Relaxed structures: Amm2 BaTiO3(010) on P2/c GdTaO4(001)

4 cells of BaTiO3(010) on 3 of GdTaO4(001), with [001] along [010]; the film is strained by −2.9% and −3.9% in the plane and +1.9% along its normal. The learned potential PET-MAD placed the film on the substrate, for up to three pairs of terminations. DFT then relaxed up to 6 Å on each side of the interface, with the rest of the substrate held and the rest of the film rigid, and the same atoms of each slab alone.

The interface (28 Ba, 21 Gd, 168 O, 21 Ta and 28 Ti atoms), relaxed in r2SCAN+rVV10:
266
Lattice="0 5.4617 0 -15.4229 0 0 0 0 51.84" pbc="T T F"
O -15.173 2.74 6.762
O -10.032 2.74 6.762
O -4.891 2.74 6.762
O -12.047 5.14 6.945
O -6.906 5.14 6.945
O -1.765 5.14 6.945
Ta -10.941 3.945 7.809
Ta -5.8 3.945 7.809
Ta -0.659 3.945 7.809
Gd -13.541 1.294 7.861
Gd -8.4 1.294 7.861
Gd -3.26 1.294 7.861
O -14.756 5.08 8.558
O -9.615 5.08 8.558
O -4.474 5.08 8.558
O -12.261 2.975 8.899
O -7.12 2.975 8.899
O -1.979 2.975 8.899
O -14.933 2.45 9.365
O -9.792 2.45 9.365
O -4.651 2.45 9.365
O -12.327 0.409 9.629
O -7.186 0.409 9.629
O -2.045 0.409 9.629
Gd -13.729 4.163 10.444
Gd -8.588 4.163 10.444
Gd -3.448 4.163 10.444
Ta -11.141 1.624 10.453
Ta -6 1.624 10.453
Ta -0.859 1.624 10.453
O -15.132 0.396 11.252
O -9.991 0.396 11.252
O -4.85 0.396 11.252
O -12.494 2.407 11.668
O -7.353 2.407 11.668
O -2.212 2.407 11.668
O -15.253 3.023 11.872
O -10.112 3.023 11.872
O -4.971 3.023 11.872
O -12.641 5.005 12.294
O -7.5 5.005 12.294
O -2.359 5.005 12.294
Gd -14.03 1.283 13.077
Gd -8.889 1.283 13.077
Gd -3.748 1.283 13.077
Ta -11.46 3.785 13.077
Ta -6.319 3.785 13.077
Ta -1.178 3.785 13.077
O -15.419 5.005 13.859
O -10.278 5.005 13.859
O -5.137 5.005 13.859
O -10.435 2.394 14.444
O -5.294 2.394 14.444
O -0.153 2.394 14.444
O -12.794 3.068 14.354
O -7.653 3.068 14.354
O -2.512 3.068 14.354
O -12.951 0.457 14.939
O -7.81 0.457 14.939
O -2.669 0.457 14.939
Ta -11.769 1.676 15.721
Ta -6.628 1.676 15.721
Ta -1.487 1.676 15.721
Gd -14.34 4.179 15.721
Gd -9.199 4.179 15.721
Gd -4.058 4.179 15.721
O -10.588 0.457 16.504
O -5.447 0.457 16.504
O -0.306 0.457 16.504
O -13.103 2.394 16.999
O -7.962 2.394 16.999
O -2.821 2.394 16.999
O -10.745 3.068 17.088
O -5.604 3.068 17.088
O -0.463 3.068 17.088
O -13.26 5.005 17.584
O -8.119 5.005 17.584
O -2.978 5.005 17.584
Gd -14.649 1.283 18.366
Gd -9.508 1.283 18.366
Gd -4.367 1.283 18.366
Ta -12.079 3.785 18.366
Ta -6.938 3.785 18.366
Ta -1.797 3.785 18.366
O -10.897 5.005 19.149
O -5.756 5.005 19.149
O -0.615 5.005 19.149
O -8.271 3.042 19.63
O -3.158 3.038 19.603
O -0.799 2.348 19.709
O -13.425 3.118 19.674
O -11.094 2.415 19.751
O -5.898 2.408 19.762
O -13.529 0.523 20.102
O -8.365 0.423 20.193
O -3.202 0.385 20.267
Ta -7.245 1.657 20.988
Ta -2.148 1.74 21.029
Gd -9.853 4.157 20.996
Gd -14.901 4.347 20.99
Ta -12.439 1.702 21.083
Gd -4.613 4.158 21.053
O -10.997 0.593 21.622
O -6.016 0.46 21.792
O -1.317 3.403 22.033
O -3.594 2.331 22.119
O -1.018 0.633 22.192
O -8.554 2.433 22.236
O -13.818 2.753 22.25
O -6.196 3.07 22.438
O -13.408 0.253 22.505
O -11.459 3.048 22.462
O -8.636 5.048 22.791
O -3.487 4.968 23.315
Gd -10.041 1.292 23.537
Gd -4.932 1.323 23.549
Ta -12.821 4.182 23.524
Ta -7.501 3.87 23.643
Ta -1.645 4.484 23.572
O -15.061 4.453 23.793
Gd -14.882 1.449 23.877
O -11.239 4.921 24.091
O -6.417 5.16 24.469
O -1.47 0.466 25.003
O -8.7 3.009 24.951
O -1.757 3.16 24.959
O -13.188 3.041 25.054
O -5.771 2.676 25.174
O -13.32 0.408 25.258
O -9.157 0.404 25.471
O -3.639 1.587 26.322
O -15.172 1.827 26.445
Ba -3.619 4.448 26.36
Ti -13.056 1.711 26.52
Ti -1.64 1.748 26.479
O -11.176 1.835 26.473
Ti -9.169 1.748 26.591
Ba -15.092 4.457 26.557
Ba -11.168 4.504 26.574
Ti -5.484 1.87 26.797
Ba -7.377 4.515 26.834
O -7.348 1.702 26.978
O -1.664 0.383 27.931
O -1.744 3.108 27.863
O -13.14 0.433 28.017
O -13.157 3.159 28.022
O -5.364 0.349 28.055
O -9.319 3.216 28.096
O -5.331 3.154 28.052
O -9.353 0.456 28.162
Ba -15.089 1.798 29.408
O -15.13 4.486 29.395
Ti -13.166 4.542 29.438
Ti -1.611 4.582 29.425
Ba -11.25 1.811 29.481
Ba -3.476 1.8 29.482
O -11.258 4.514 29.534
O -7.339 4.512 29.53
O -3.511 4.487 29.529
Ti -9.344 4.571 29.486
Ba -7.417 1.813 29.584
Ti -5.424 4.603 29.554
O -1.587 0.387 30.839
O -13.208 0.403 30.877
O -5.426 0.416 30.916
O -13.196 3.139 30.933
O -5.433 3.137 30.946
O -1.583 3.115 30.914
O -9.303 0.411 30.954
O -9.311 3.15 30.965
O -15.091 1.754 32.363
O -11.236 1.754 32.363
O -7.38 1.754 32.363
O -3.524 1.754 32.363
Ti -13.166 1.879 32.362
Ti -9.31 1.879 32.362
Ti -5.455 1.879 32.362
Ti -1.599 1.879 32.362
Ba -15.092 4.548 32.362
Ba -11.237 4.548 32.362
Ba -7.381 4.548 32.362
Ba -3.525 4.548 32.362
O -13.164 0.388 33.839
O -9.308 0.388 33.839
O -5.453 0.388 33.839
O -1.597 0.388 33.839
O -13.164 3.119 33.775
O -9.308 3.119 33.775
O -5.452 3.119 33.775
O -1.597 3.119 33.775
Ba -15.092 1.817 35.251
Ba -11.237 1.817 35.251
Ba -7.381 1.817 35.251
Ba -3.525 1.817 35.251
O -15.091 4.485 35.252
O -11.236 4.485 35.252
O -7.38 4.485 35.252
O -3.524 4.485 35.252
Ti -13.166 4.61 35.251
Ti -9.31 4.61 35.251
Ti -5.455 4.61 35.251
Ti -1.599 4.61 35.251
O -13.164 0.388 36.664
O -9.308 0.388 36.664
O -5.452 0.388 36.664
O -1.597 0.388 36.664
O -13.164 3.119 36.728
O -9.308 3.119 36.728
O -5.453 3.119 36.728
O -1.597 3.119 36.728
O -15.091 1.754 38.14
O -11.236 1.754 38.14
O -7.38 1.754 38.14
O -3.524 1.754 38.14
Ti -13.166 1.879 38.139
Ti -9.31 1.879 38.139
Ti -5.455 1.879 38.139
Ti -1.599 1.879 38.139
Ba -15.092 4.548 38.139
Ba -11.237 4.548 38.139
Ba -7.381 4.548 38.139
Ba -3.525 4.548 38.139
O -13.164 0.388 39.616
O -9.308 0.388 39.616
O -5.453 0.388 39.616
O -1.597 0.388 39.616
O -13.164 3.119 39.552
O -9.308 3.119 39.552
O -5.452 3.119 39.552
O -1.597 3.119 39.552
Ba -15.092 1.763 40.995
Ba -11.236 1.763 40.995
Ba -7.38 1.763 40.995
Ba -3.525 1.763 40.995
O -15.091 4.49 41.019
Ti -13.166 4.464 41.029
O -11.236 4.49 41.019
Ti -9.31 4.464 41.029
O -7.38 4.49 41.019
Ti -5.454 4.464 41.029
O -3.524 4.49 41.019
Ti -1.599 4.464 41.029
O -13.163 0.42 42.428
O -9.307 0.42 42.428
O -5.452 0.42 42.428
O -1.596 0.42 42.428
O -13.164 3.213 42.483
O -9.309 3.213 42.483
O -5.453 3.213 42.483
O -1.597 3.213 42.483
Ti -13.162 1.572 43.826
Ti -9.307 1.572 43.826
Ti -5.451 1.572 43.826
Ti -1.595 1.572 43.826
O -15.091 1.919 43.956
O -11.235 1.919 43.956
O -7.379 1.919 43.956
O -3.523 1.919 43.956
Ba -15.091 4.489 44.069
Ba -11.235 4.489 44.069
Ba -7.38 4.489 44.069
Ba -3.524 4.489 44.069
O -13.165 0.386 45.117
O -9.309 0.386 45.117
O -5.454 0.386 45.117
O -1.598 0.386 45.117

The strained slab of Amm2 BaTiO3(010) alone (28 Ba, 84 O and 28 Ti atoms), relaxed in r2SCAN+rVV10:
140
Lattice="0 5.4617 0 -15.4229 0 0 0 0 33.6" pbc="T T F"
O -13.145 0.418 6.945
O -9.302 0.422 6.949
O -1.561 0.421 6.949
O -5.433 3.239 6.954
Ba -15.066 4.532 7.997
Ba -11.222 4.532 7.992
Ba -7.373 4.551 8.021
Ba -3.492 4.55 8.021
O -15.057 1.972 8.106
O -11.231 1.972 8.105
Ti -13.144 1.613 8.223
Ti -9.302 1.61 8.237
Ti -1.563 1.609 8.237
O -7.369 1.811 8.168
O -3.496 1.811 8.167
Ti -5.432 2.05 8.24
O -5.432 0.341 9.497
O -9.259 3.276 9.53
O -1.607 3.275 9.531
O -13.143 0.467 9.639
O -13.143 3.261 9.582
O -9.35 0.477 9.66
O -1.515 0.477 9.66
O -5.432 3.139 9.687
Ba -7.371 1.82 11.044
Ba -3.495 1.819 11.045
O -15.072 4.53 11.043
Ti -13.146 4.498 11.027
O -11.215 4.53 11.044
Ti -9.296 4.514 11.03
O -7.361 4.545 11.022
O -3.503 4.545 11.023
Ti -1.573 4.514 11.031
Ti -5.435 4.637 11.009
Ba -15.063 1.806 11.055
Ba -11.226 1.806 11.055
O -5.433 0.432 12.425
O -13.144 0.441 12.469
O -9.284 0.428 12.466
O -1.58 0.428 12.466
O -13.144 3.169 12.481
O -9.288 3.158 12.466
O -5.432 3.155 12.505
O -1.577 3.158 12.466
O -15.071 1.76 13.909
O -11.216 1.76 13.909
O -7.36 1.76 13.909
O -3.504 1.76 13.909
Ti -13.146 1.885 13.908
Ti -9.29 1.885 13.908
Ti -5.434 1.885 13.908
Ti -1.579 1.885 13.908
Ba -15.072 4.553 13.908
Ba -11.217 4.553 13.908
Ba -7.361 4.553 13.908
Ba -3.505 4.553 13.908
O -13.144 3.124 15.321
O -9.288 3.124 15.321
O -5.432 3.124 15.321
O -1.576 3.124 15.321
O -13.144 0.393 15.385
O -9.288 0.393 15.385
O -5.433 0.393 15.385
O -1.577 0.393 15.385
Ba -15.072 1.822 16.797
Ba -11.217 1.822 16.797
Ba -7.361 1.822 16.797
Ba -3.505 1.822 16.797
O -15.071 4.49 16.798
O -11.216 4.49 16.798
O -7.36 4.49 16.798
O -3.504 4.49 16.798
Ti -13.146 4.616 16.797
Ti -9.29 4.616 16.797
Ti -5.434 4.616 16.797
Ti -1.579 4.616 16.797
O -13.144 0.393 18.21
O -9.288 0.393 18.21
O -5.432 0.393 18.21
O -1.576 0.393 18.21
O -13.144 3.124 18.274
O -9.288 3.124 18.274
O -5.433 3.124 18.274
O -1.577 3.124 18.274
O -15.071 1.76 19.686
O -11.216 1.76 19.686
O -7.36 1.76 19.686
O -3.504 1.76 19.686
Ti -13.146 1.885 19.685
Ti -9.29 1.885 19.685
Ti -5.434 1.885 19.685
Ti -1.579 1.885 19.685
Ba -15.072 4.553 19.685
Ba -11.217 4.553 19.685
Ba -7.361 4.553 19.685
Ba -3.505 4.553 19.685
O -13.144 3.124 21.098
O -9.288 3.124 21.098
O -5.432 3.124 21.098
O -1.576 3.124 21.098
O -13.144 0.393 21.162
O -9.288 0.393 21.162
O -5.433 0.393 21.162
O -1.577 0.393 21.162
Ba -15.072 1.769 22.541
Ba -11.216 1.769 22.541
Ba -7.36 1.769 22.541
Ba -3.504 1.769 22.541
O -15.071 4.495 22.565
Ti -13.146 4.47 22.575
O -11.216 4.495 22.565
Ti -9.29 4.47 22.575
O -7.36 4.495 22.565
Ti -5.434 4.47 22.575
O -3.504 4.495 22.565
Ti -1.578 4.47 22.575
O -13.143 0.426 23.973
O -9.287 0.426 23.973
O -5.432 0.426 23.973
O -1.576 0.426 23.973
O -13.144 3.219 24.029
O -9.289 3.219 24.029
O -5.433 3.219 24.029
O -1.577 3.219 24.029
Ti -13.142 1.578 25.372
Ti -9.287 1.578 25.372
Ti -5.431 1.578 25.372
Ti -1.575 1.578 25.372
O -15.071 1.924 25.502
O -11.215 1.924 25.502
O -7.359 1.924 25.502
O -3.503 1.924 25.502
Ba -15.071 4.494 25.614
Ba -11.215 4.494 25.614
Ba -7.359 4.494 25.614
Ba -3.504 4.494 25.614
O -13.145 0.391 26.663
O -9.289 0.391 26.663
O -5.434 0.391 26.663
O -1.578 0.391 26.663
